Relaxed surfaces of HgAlSbTe (R3m)

Miller indices refer to the conventional cell with roughly a = 4.4 Å, c = 22.2 Å. A slab's termination, or an adsorbate's site, needn't be the most stable one. Unless it was free, the lattice is the bulk crystal's, which may come from another functional.

A (11-20) slab (7 Al, 7 Hg, 7 Sb and 7 Te atoms), relaxed in r2SCAN+rVV10:
28
Lattice="7.7054 0 0 2.5685 7.3777 0 0 0 27.6261" pbc="T T F"
Te 5.122 6.089 6.793
Sb 7.829 2.853 6.943
Hg 0.264 0.229 7.63
Al 5.484 3.725 7.765
Hg 6.313 7.265 9.105
Al 8.889 3.492 9.308
Sb 3.746 2.628 9.429
Te 8.915 6.126 9.382
Te 5.091 6.088 11.504
Sb 7.667 2.704 11.586
Al 5.081 3.445 11.626
Hg 10.234 7.354 11.62
Sb 3.78 2.638 13.813
Al 1.234 3.488 13.813
Te 8.925 6.118 13.813
Hg 6.304 7.275 13.813
Sb 7.667 2.704 16.041
Al 5.081 3.445 16
Hg 10.234 7.354 16.006
Te 5.091 6.088 16.123
Sb 3.746 2.628 18.197
Te 8.915 6.126 18.244
Al 8.889 3.492 18.318
Hg 6.313 7.265 18.521
Al 5.484 3.725 19.861
Hg 0.264 0.229 19.996
Sb 7.829 2.853 20.683
Te 5.122 6.089 20.833

A (01-18) slab (7 Al, 7 Hg, 7 Sb and 7 Te atoms), relaxed in r2SCAN+rVV10 with the first 12 atoms held:
28
Lattice="4.4487 0 0 0 12.6484 0 0 0 28.0125" pbc="T T F"
Te 0 1.628 11.634
Al 2.224 9.612 11.744
Hg 2.224 3.388 11.884
Sb 0 8.107 11.85
Te 2.224 11.147 13.882
Al 0 6.483 13.991
Hg 0 0.259 14.131
Sb 2.224 4.978 14.098
Te 0 8.018 16.129
Al 2.224 3.353 16.239
Sb 0 1.848 16.345
Hg 2.224 9.778 16.378
Te 0 7.84 6.807
Sb 0 1.528 7.247
Hg 2.224 9.257 7.719
Al 2.224 2.744 8.06
Te 2.224 4.914 9.449
Hg 0 6.827 9.397
Al 0 0.059 9.469
Sb 2.224 11.214 9.629
Te 2.224 4.951 18.375
Al 0 0.247 18.504
Sb 2.224 11.419 18.548
Hg 0 6.827 18.73
Hg 2.224 2.856 20.112
Al 2.224 9.39 20.231
Te 0 1.391 20.91
Sb 0 8.196 21.103

A (01-15) slab (5 Al, 5 Hg, 5 Sb and 5 Te atoms), relaxed in r2SCAN+rVV10 with the first 8 atoms held:
20
Lattice="4.4487 0 0 2.2244 9.7807 0 0 0 27.6322" pbc="T T F"
Hg 4.449 9.44 11.612
Te 2.224 7.67 11.774
Al 4.449 3.156 12.952
Sb 2.224 1.715 13.401
Hg 2.224 6.911 14.518
Te 4.449 5.141 14.68
Al 2.224 0.626 15.858
Sb 2.224 8.967 16.307
Sb 2.224 6.38 7.427
Al 4.449 7.732 7.905
Te 2.224 0.454 8.484
Hg 4.449 2.021 9.185
Al 2.224 5.707 10.009
Sb 4.449 4.316 10.567
Te 2.224 2.72 17.425
Hg 4.449 4.627 17.634
Al 2.224 7.82 18.816
Sb 4.449 6.508 19.528
Hg 2.224 1.067 19.618
Te 2.224 9.704 20.754

A (10-11) slab (4 Al, 4 Hg, 4 Sb and 4 Te atoms), relaxed in r2SCAN+rVV10 with the first 6 atoms held:
16
Lattice="4.4487 0 0 -2.2244 7.4886 0 0 0 27.9865" pbc="T T F"
Al 0 3.901 11.387
Sb 2.224 3.341 12.788
Hg 2.224 0.656 13.255
Te 2.224 7.154 14.731
Al 2.224 4.561 15.183
Sb 0 4.002 16.583
Te 2.216 5.846 6.759
Al 2.223 3.782 8.143
Sb 0 2.57 9.047
Hg 2.231 7.214 9.155
Te 0.004 6.499 10.9
Hg 0.007 1.324 16.993
Te 2.23 0.151 18.433
Al -0.001 5.043 19.095
Hg 2.223 2.295 20.057
Sb 2.223 4.866 20.655
